Relaxed structures: P63/mmc NiSb(0001) on Pn-3m Cu2O(111)

7 cells of NiSb(0001) on 3 of Cu2O(111), with [5-4-10] along [1-21]; the film is strained by +0.3% and +0.3% in the plane and −0.1% along its normal. The learned potential PET-MAD placed the film on the substrate, for up to three pairs of terminations. DFT then relaxed up to 6 Å on each side of the interface, with the rest of the substrate held and the rest of the film rigid, and the same atoms of each slab alone.

The interface (108 Cu, 35 Ni, 54 O and 35 Sb atoms), relaxed in r2SCAN+rVV10:
232
Lattice="0 10.3853 0 -8.9939 -5.1927 0 0 0 48" pbc="T T F"
O -2.997 1.244 7.39
O -5.995 6.436 7.39
O 0.001 6.436 7.39
Cu -4.477 0.443 8.044
Cu -7.475 5.636 8.044
Cu -1.479 5.636 8.044
Cu -6.021 -2.269 8.056
Cu -7.505 0.474 8.061
Cu -1.509 0.474 8.061
Cu -3.023 2.923 8.056
Cu -4.507 5.667 8.061
Cu -0.025 8.116 8.056
Cu -8.929 -2.816 8.273
Cu -5.931 2.376 8.273
Cu -2.933 7.569 8.273
O -5.997 -0.485 8.546
O -2.999 4.708 8.546
O -0.001 9.9 8.546
O -3.014 -1.74 9.836
O -6.012 3.453 9.836
O -0.016 3.453 9.836
Cu -5.992 -0.223 10.385
Cu -3.006 -0.016 10.414
Cu -8.989 4.97 10.385
Cu -2.994 4.97 10.385
Cu -6.004 5.177 10.414
Cu -0.008 5.177 10.414
Cu -7.521 -2.576 10.508
Cu -4.494 -2.589 10.501
Cu -7.492 2.603 10.501
Cu -4.523 2.617 10.508
Cu -1.496 2.603 10.501
Cu -1.525 7.809 10.508
O -3.011 1.713 11.021
O -6.009 6.906 11.021
O -0.013 6.906 11.021
O -5.996 0 12.22
O 0 0 12.22
O -2.998 5.193 12.22
Cu -5.996 -3.462 12.831
Cu -7.495 -0.865 12.831
Cu -4.497 -0.865 12.831
Cu -1.499 -0.865 12.831
Cu -5.996 1.731 12.831
Cu -2.998 1.731 12.831
Cu 0 1.731 12.831
Cu -7.495 4.327 12.831
Cu -4.497 4.327 12.831
Cu -1.499 4.327 12.831
Cu -2.998 6.923 12.831
Cu 0 6.924 12.831
O -2.998 -1.731 13.443
O -5.996 3.462 13.443
O 0 3.462 13.443
O -5.996 -3.462 14.667
O -2.998 1.731 14.667
O 0 6.924 14.667
Cu -7.495 -4.327 15.279
Cu -5.996 -1.731 15.279
Cu -2.998 -1.731 15.279
Cu -7.495 0.865 15.279
Cu -4.497 0.865 15.279
Cu -1.499 0.865 15.279
Cu -5.996 3.462 15.279
Cu -2.998 3.462 15.279
Cu 0 3.462 15.279
Cu -4.497 6.058 15.279
Cu -1.499 6.058 15.279
Cu 0 8.654 15.279
O -5.996 0 15.891
O 0 0 15.891
O -2.998 5.193 15.891
O -2.998 -1.731 17.115
O -5.996 3.462 17.115
O 0 3.462 17.115
Cu -7.495 -2.596 17.727
Cu -4.497 -2.596 17.727
Cu -5.996 0 17.727
Cu -2.998 0 17.727
Cu 0 0 17.727
Cu -7.495 2.596 17.727
Cu -4.497 2.596 17.727
Cu -1.499 2.596 17.727
Cu -5.996 5.193 17.727
Cu -2.998 5.193 17.727
Cu 0 5.193 17.727
Cu -1.499 7.789 17.727
O -5.996 -3.462 18.339
O -2.998 1.731 18.339
O 0 6.924 18.339
O -5.996 0 19.563
O 0 0 19.563
O -2.998 5.193 19.563
Cu -5.996 -3.462 20.175
Cu -7.495 -0.865 20.175
Cu -4.497 -0.865 20.175
Cu -1.499 -0.865 20.175
Cu -5.996 1.731 20.175
Cu -2.998 1.731 20.175
Cu 0 1.731 20.175
Cu -7.495 4.327 20.175
Cu -4.497 4.327 20.175
Cu -1.499 4.327 20.175
Cu -2.998 6.923 20.175
Cu 0 6.924 20.175
O -2.998 -1.731 20.787
O -5.996 3.462 20.787
O 0 3.462 20.787
O -5.996 -3.462 22.011
O -2.998 1.731 22.011
O 0 6.923 22.011
Cu -7.495 -4.327 22.623
Cu -5.996 -1.731 22.623
Cu -2.998 -1.731 22.623
Cu -7.495 0.865 22.623
Cu -4.497 0.865 22.623
Cu -1.499 0.865 22.623
Cu -5.996 3.462 22.623
Cu -2.998 3.462 22.623
Cu 0 3.462 22.623
Cu -4.497 6.058 22.623
Cu -1.499 6.058 22.623
Cu 0 8.654 22.623
O -5.991 0 23.186
O -0.003 0.004 23.185
O -3 5.188 23.188
O -3.1 -1.626 24.461
O -0.021 3.321 24.461
O -5.866 3.521 24.462
Cu -7.409 2.606 24.918
Cu -0.038 5.115 24.917
Cu -1.542 7.87 24.921
Cu -6.042 -0.087 25.001
Cu -8.859 5.215 24.997
Cu -3.062 5.321 25.001
Cu -7.475 -2.681 25.12
Cu -4.575 -2.544 25.122
Cu -5.913 5.259 25.122
Cu -3.048 0.086 25.176
Cu -1.537 2.526 25.175
Cu -4.414 2.619 25.18
O 0 6.922 25.272
O -5.985 -3.451 25.898
O -3.002 1.746 25.996
O -6.164 -0.069 26.811
O -8.784 5.126 26.808
O -2.99 5.461 26.811
Cu -6.159 1.721 27.222
Cu -8.958 1.827 27.172
Cu -1.491 4.479 27.182
Cu -1.362 9.462 27.196
Cu -7.668 -0.881 27.437
Cu -8.899 -3.563 27.48
Cu -4.643 -0.843 27.469
Cu -7.389 4.165 27.492
Cu -4.406 4.511 27.487
Cu -2.878 7.167 27.451
Cu -5.96 -3.39 27.901
O -2.959 -1.451 27.885
O -5.795 3.378 27.888
O -0.19 3.406 27.858
Cu -2.967 1.822 27.951
Ni -6.293 -1.448 29.427
Ni -2.625 -0.361 29.404
Ni -8.954 1.827 29.44
Ni -5.01 2.583 29.413
Ni -1.264 3.186 29.404
Ni -7.492 5.725 29.426
Ni -4.091 6.306 29.423
Sb -6.803 0.957 30.31
Sb -1.766 5.549 30.319
Sb -0.332 9.299 30.328
Sb -8.126 -2.623 30.632
Sb -4.217 -1.899 30.634
Sb -2.965 1.808 30.556
Sb -5.545 4.751 30.634
Ni -6.391 -1.11 31.903
Ni -2.47 -0.383 31.879
Ni -8.954 1.819 31.867
Ni -5.127 2.49 31.881
Ni -1.299 3.35 31.873
Ni -7.715 5.498 31.904
Ni -3.776 6.25 31.904
Sb -5.96 -3.379 33.105
Sb -8.541 -0.383 33.082
Sb -4.664 0.323 33.131
Sb -0.813 1.1 33.126
Sb -7.258 3.277 33.08
Sb -3.406 4.04 33.124
Sb -2.072 7.754 33.078
Ni -6.391 -1.144 34.4
Ni -2.537 -0.402 34.4
Ni -8.961 1.823 34.4
Ni -5.106 2.565 34.4
Ni -1.252 3.307 34.4
Ni -7.676 5.532 34.4
Ni -3.822 6.274 34.4
Sb -8.104 -2.628 35.674
Sb -4.25 -1.886 35.674
Sb -6.82 1.081 35.674
Sb -2.965 1.823 35.674
Sb -5.535 4.79 35.674
Sb -1.68 5.532 35.674
Sb -0.395 9.241 35.674
Ni -6.391 -1.144 36.913
Ni -2.536 -0.403 36.913
Ni -8.96 1.823 36.913
Ni -5.106 2.565 36.913
Ni -1.251 3.307 36.913
Ni -7.676 5.532 36.913
Ni -3.821 6.274 36.913
Sb -5.964 -3.371 38.262
Sb -8.534 -0.404 38.262
Sb -4.679 0.338 38.262
Sb -0.825 1.08 38.262
Sb -7.249 3.305 38.262
Sb -3.395 4.047 38.262
Sb -2.11 7.756 38.262
Ni -6.391 -1.145 39.447
Ni -2.536 -0.404 39.447
Ni -8.961 1.822 39.447
Ni -5.106 2.564 39.447
Ni -1.252 3.305 39.447
Ni -7.676 5.531 39.447
Ni -3.821 6.273 39.447
Sb -8.102 -2.629 40.657
Sb -4.248 -1.887 40.657
Sb -6.818 1.08 40.657
Sb -2.963 1.822 40.657
Sb -5.533 4.789 40.657
Sb -1.678 5.531 40.657
Sb -0.394 9.24 40.657

The strained slab of P63/mmc NiSb(0001) alone (35 Ni and 35 Sb atoms), relaxed in r2SCAN+rVV10:
70
Lattice="0 10.3853 0 -8.9939 -5.1927 0 0 0 25.6" pbc="T T F"
Ni -6.361 -1.168 7.178
Ni -2.506 -0.427 7.178
Ni -8.931 1.799 7.178
Ni -5.076 2.541 7.178
Ni -1.222 3.282 7.178
Ni -7.646 5.508 7.178
Ni -3.791 6.249 7.178
Sb -8.083 -2.651 8.133
Sb -4.228 -1.909 8.133
Sb -6.798 1.058 8.133
Sb -2.943 1.8 8.133
Sb -5.513 4.767 8.133
Sb -1.658 5.509 8.133
Sb -0.373 9.218 8.133
Ni -6.374 -1.139 9.632
Ni -2.519 -0.398 9.632
Ni -8.944 1.828 9.632
Ni -5.089 2.57 9.632
Ni -1.235 3.311 9.632
Ni -7.659 5.537 9.632
Ni -3.804 6.279 9.632
Sb -5.943 -3.367 10.802
Sb -8.513 -0.4 10.802
Sb -4.658 0.342 10.802
Sb -0.804 1.083 10.802
Sb -7.228 3.309 10.802
Sb -3.373 4.051 10.802
Sb -2.088 7.76 10.802
Ni -6.385 -1.149 12.12
Ni -2.53 -0.407 12.12
Ni -8.954 1.818 12.12
Ni -5.1 2.56 12.12
Ni -1.245 3.302 12.12
Ni -7.669 5.527 12.12
Ni -3.815 6.269 12.12
Sb -8.098 -2.633 13.393
Sb -4.243 -1.891 13.393
Sb -6.813 1.077 13.393
Sb -2.958 1.818 13.393
Sb -5.528 4.785 13.393
Sb -1.673 5.527 13.393
Sb -0.389 9.236 13.393
Ni -6.384 -1.149 14.632
Ni -2.53 -0.407 14.632
Ni -8.954 1.818 14.632
Ni -5.099 2.56 14.632
Ni -1.245 3.302 14.632
Ni -7.669 5.527 14.632
Ni -3.814 6.269 14.632
Sb -5.957 -3.376 15.981
Sb -8.527 -0.409 15.981
Sb -4.673 0.333 15.981
Sb -0.818 1.075 15.981
Sb -7.242 3.3 15.981
Sb -3.388 4.042 15.981
Sb -2.103 7.751 15.981
Ni -6.384 -1.15 17.166
Ni -2.53 -0.408 17.166
Ni -8.954 1.817 17.166
Ni -5.099 2.559 17.166
Ni -1.245 3.301 17.166
Ni -7.669 5.526 17.166
Ni -3.814 6.268 17.166
Sb -8.096 -2.634 18.377
Sb -4.241 -1.892 18.377
Sb -6.811 1.075 18.377
Sb -2.956 1.817 18.377
Sb -5.526 4.784 18.377
Sb -1.671 5.526 18.377
Sb -0.387 9.235 18.377

The interface (108 Cu, 35 Ni, 54 O and 35 Sb atoms), relaxed in r2SCAN+rVV10:
232
Lattice="0 10.3853 0 -8.9939 -5.1927 0 0 0 48" pbc="T T F"
O -2.997 1.244 7.115
O -5.995 6.436 7.115
O 0.001 6.436 7.115
Cu -6.021 -2.269 7.781
Cu -4.477 0.443 7.769
Cu -7.505 0.474 7.785
Cu -1.509 0.474 7.785
Cu -3.023 2.923 7.781
Cu -7.475 5.636 7.769
Cu -1.479 5.636 7.769
Cu -4.507 5.667 7.785
Cu -0.025 8.116 7.781
Cu -8.929 -2.816 7.998
Cu -5.931 2.376 7.998
Cu -2.933 7.569 7.998
O -5.997 -0.485 8.271
O -2.999 4.708 8.271
O -0.001 9.9 8.271
O -3.014 -1.74 9.56
O -6.012 3.453 9.56
O -0.016 3.453 9.56
Cu -5.992 -0.223 10.11
Cu -3.006 -0.016 10.139
Cu -8.989 4.97 10.11
Cu -2.994 4.97 10.11
Cu -6.004 5.177 10.139
Cu -0.008 5.177 10.139
Cu -7.521 -2.576 10.232
Cu -4.494 -2.589 10.226
Cu -7.492 2.603 10.226
Cu -4.523 2.617 10.232
Cu -1.496 2.603 10.226
Cu -1.525 7.809 10.232
O -3.011 1.713 10.746
O -6.009 6.906 10.746
O -0.013 6.906 10.746
O -5.996 0 11.944
O 0 0 11.944
O -2.998 5.193 11.944
Cu -5.996 -3.462 12.556
Cu -7.495 -0.865 12.556
Cu -4.497 -0.865 12.556
Cu -1.499 -0.865 12.556
Cu -5.996 1.731 12.556
Cu -2.998 1.731 12.556
Cu 0 1.731 12.556
Cu -7.495 4.327 12.556
Cu -4.497 4.327 12.556
Cu -1.499 4.327 12.556
Cu -2.998 6.923 12.556
Cu 0 6.924 12.556
O -2.998 -1.731 13.168
O -5.996 3.462 13.168
O 0 3.462 13.168
O -5.996 -3.462 14.392
O -2.998 1.731 14.392
O 0 6.924 14.392
Cu -7.495 -4.327 15.004
Cu -5.996 -1.731 15.004
Cu -2.998 -1.731 15.004
Cu -7.495 0.865 15.004
Cu -4.497 0.865 15.004
Cu -1.499 0.865 15.004
Cu -5.996 3.462 15.004
Cu -2.998 3.462 15.004
Cu 0 3.462 15.004
Cu -4.497 6.058 15.004
Cu -1.499 6.058 15.004
Cu 0 8.654 15.004
O -5.996 0 15.616
O 0 0 15.616
O -2.998 5.193 15.616
O -2.998 -1.731 16.84
O -5.996 3.462 16.84
O 0 3.462 16.84
Cu -7.495 -2.596 17.452
Cu -4.497 -2.596 17.452
Cu -5.996 0 17.452
Cu -2.998 0 17.452
Cu 0 0 17.452
Cu -7.495 2.596 17.452
Cu -4.497 2.596 17.452
Cu -1.499 2.596 17.452
Cu -5.996 5.193 17.452
Cu -2.998 5.193 17.452
Cu 0 5.193 17.452
Cu -1.499 7.789 17.452
O -5.996 -3.462 18.064
O -2.998 1.731 18.064
O 0 6.924 18.064
O -5.996 0 19.288
O 0 0 19.288
O -2.998 5.193 19.288
Cu -5.996 -3.462 19.9
Cu -7.495 -0.865 19.9
Cu -4.497 -0.865 19.9
Cu -1.499 -0.865 19.9
Cu -5.996 1.731 19.9
Cu -2.998 1.731 19.9
Cu 0 1.731 19.9
Cu -7.495 4.327 19.9
Cu -4.497 4.327 19.9
Cu -1.499 4.327 19.9
Cu -2.998 6.923 19.9
Cu 0 6.924 19.9
O -2.998 -1.731 20.512
O -5.996 3.462 20.512
O 0 3.462 20.512
O -5.996 -3.462 21.736
O -2.998 1.731 21.736
O 0 6.923 21.736
Cu -7.495 -4.327 22.348
Cu -5.996 -1.731 22.348
Cu -2.998 -1.731 22.348
Cu -7.495 0.865 22.348
Cu -4.497 0.865 22.348
Cu -1.499 0.865 22.348
Cu -5.996 3.462 22.348
Cu -2.998 3.462 22.348
Cu 0 3.462 22.348
Cu -4.497 6.058 22.348
Cu -1.499 6.058 22.348
Cu 0 8.654 22.348
O -5.996 0 22.914
O -2.999 5.193 22.916
O 0 10.384 22.915
O -3.009 -1.735 24.182
O -6.016 3.466 24.178
O -0.009 3.465 24.172
Cu -5.986 0.014 24.733
Cu -3.038 5.196 24.735
Cu -0.014 10.366 24.734
Cu -7.481 -2.612 24.773
Cu -3.021 0 24.819
Cu -7.516 2.608 24.831
Cu -4.521 2.594 24.822
Cu -1.54 2.59 24.764
Cu -6.008 5.195 24.829
Cu -0.009 5.226 24.773
Cu -4.505 7.779 24.826
Cu -1.508 7.792 24.831
O -3.031 1.724 25.46
O -5.992 6.915 25.481
O -0.012 6.943 25.485
O -5.973 0.007 26.549
O -0.055 -0.028 26.55
O -3.061 5.216 26.552
Cu -8.978 -3.437 26.983
Cu -7.553 -0.826 26.978
Cu -1.543 4.275 26.979
Cu -4.497 -0.928 27.096
Cu -1.602 -0.841 27.103
Cu -5.999 1.759 27.105
Cu -7.527 4.299 27.108
Cu -4.575 4.334 27.107
Cu -2.974 6.964 27.096
Cu -6.324 -3.118 27.327
Cu -2.587 1.795 27.314
Cu -0.216 6.502 27.33
O -0.025 3.473 27.531
O -6.042 3.463 27.689
O -3.027 -1.74 27.872
Sb -6.847 -2.574 29.696
Sb -1.899 1.947 29.696
Sb -0.471 5.776 29.695
Sb -5.624 1.222 29.781
Sb -8.226 4.173 29.778
Sb -4.374 4.948 29.783
Sb -3.069 -1.75 29.982
Ni -0.065 3.443 30.849
Ni -5.233 -1.045 30.99
Ni -1.38 -0.221 30.987
Ni -7.759 1.968 31.032
Ni -3.944 2.716 31.035
Ni -6.507 5.642 31.035
Ni -2.594 6.408 30.992
Sb -8.64 -3.965 32.192
Sb -7.354 -0.264 32.192
Sb -6.068 3.445 32.233
Sb -2.208 4.189 32.194
Sb -3.533 0.517 32.258
Sb -4.8 7.106 32.254
Sb -0.879 7.913 32.251
Ni -5.226 -1.018 33.549
Ni -0.074 3.452 33.496
Ni -1.363 -0.239 33.552
Ni -7.775 1.945 33.58
Ni -3.918 2.728 33.58
Ni -6.522 5.677 33.58
Ni -2.624 6.42 33.552
Sb -6.923 -2.485 34.814
Sb -3.069 -1.743 34.814
Sb -5.638 1.224 34.814
Sb -1.784 1.966 34.814
Sb -8.208 4.191 34.814
Sb -4.354 4.933 34.814
Sb -0.499 5.675 34.814
Ni -5.21 -1.002 36.088
Ni -1.356 -0.26 36.088
Ni -7.78 1.966 36.088
Ni -3.925 2.708 36.088
Ni -0.071 3.449 36.088
Ni -6.495 5.675 36.088
Ni -2.64 6.416 36.088
Sb -8.637 -3.97 37.364
Sb -7.353 -0.261 37.364
Sb -3.498 0.481 37.364
Sb -6.068 3.448 37.364
Sb -2.213 4.19 37.364
Sb -4.783 7.157 37.364
Sb -0.928 7.899 37.364
Ni -5.212 -1.003 38.578
Ni -1.357 -0.261 38.578
Ni -7.781 1.964 38.578
Ni -3.927 2.706 38.578
Ni -0.072 3.448 38.578
Ni -6.496 5.673 38.578
Ni -2.642 6.415 38.578
Sb -6.92 -2.484 40.04
Sb -3.065 -1.742 40.04
Sb -5.635 1.225 40.04
Sb -1.78 1.967 40.04
Sb -8.205 4.192 40.04
Sb -4.35 4.934 40.04
Sb -0.495 5.676 40.04
Ni -5.205 -1 40.983
Ni -1.35 -0.259 40.983
Ni -7.775 1.967 40.983
Ni -3.92 2.709 40.983
Ni -0.066 3.45 40.983
Ni -6.49 5.676 40.983
Ni -2.635 6.418 40.983

The strained slab of P63/mmc NiSb(0001) alone (35 Ni and 35 Sb atoms), relaxed in r2SCAN+rVV10:
70
Lattice="0 10.3853 0 -8.9939 -5.1927 0 0 0 25.6" pbc="T T F"
Sb -6.941 -2.487 7.127
Sb -3.086 -1.745 7.127
Sb -5.656 1.222 7.127
Sb -1.802 1.964 7.127
Sb -8.226 4.19 7.127
Sb -4.371 4.931 7.127
Sb -0.517 5.673 7.127
Ni -5.212 -1.008 8.416
Ni -1.357 -0.266 8.416
Ni -7.781 1.96 8.416
Ni -3.927 2.702 8.416
Ni -0.072 3.443 8.416
Ni -6.496 5.669 8.416
Ni -2.642 6.41 8.416
Sb -8.632 -3.972 9.547
Sb -7.347 -0.263 9.547
Sb -3.492 0.479 9.547
Sb -6.062 3.446 9.547
Sb -2.207 4.188 9.547
Sb -4.777 7.155 9.547
Sb -0.923 7.897 9.547
Ni -5.219 -0.997 10.976
Ni -1.364 -0.255 10.976
Ni -7.789 1.97 10.976
Ni -3.934 2.712 10.976
Ni -0.08 3.454 10.976
Ni -6.504 5.679 10.976
Ni -2.649 6.421 10.976
Sb -6.936 -2.485 12.207
Sb -3.082 -1.743 12.207
Sb -5.652 1.224 12.207
Sb -1.797 1.966 12.207
Sb -8.221 4.191 12.207
Sb -4.367 4.933 12.207
Sb -0.512 5.675 12.207
Ni -5.223 -1.001 13.481
Ni -1.369 -0.26 13.481
Ni -7.793 1.966 13.481
Ni -3.938 2.708 13.481
Ni -0.084 3.449 13.481
Ni -6.508 5.675 13.481
Ni -2.654 6.417 13.481
Sb -8.651 -3.97 14.756
Sb -7.366 -0.261 14.756
Sb -3.511 0.481 14.756
Sb -6.081 3.448 14.756
Sb -2.226 4.19 14.756
Sb -4.796 7.157 14.756
Sb -0.942 7.899 14.756
Ni -5.225 -1.003 15.971
Ni -1.37 -0.261 15.971
Ni -7.794 1.965 15.971
Ni -3.94 2.706 15.971
Ni -0.085 3.448 15.971
Ni -6.509 5.673 15.971
Ni -2.655 6.415 15.971
Sb -6.933 -2.484 17.433
Sb -3.078 -1.742 17.433
Sb -5.648 1.225 17.433
Sb -1.793 1.967 17.433
Sb -8.218 4.192 17.433
Sb -4.363 4.934 17.433
Sb -0.509 5.676 17.433
Ni -5.218 -1 18.376
Ni -1.363 -0.258 18.376
Ni -7.788 1.967 18.376
Ni -3.933 2.709 18.376
Ni -0.079 3.451 18.376
Ni -6.503 5.676 18.376
Ni -2.648 6.418 18.376
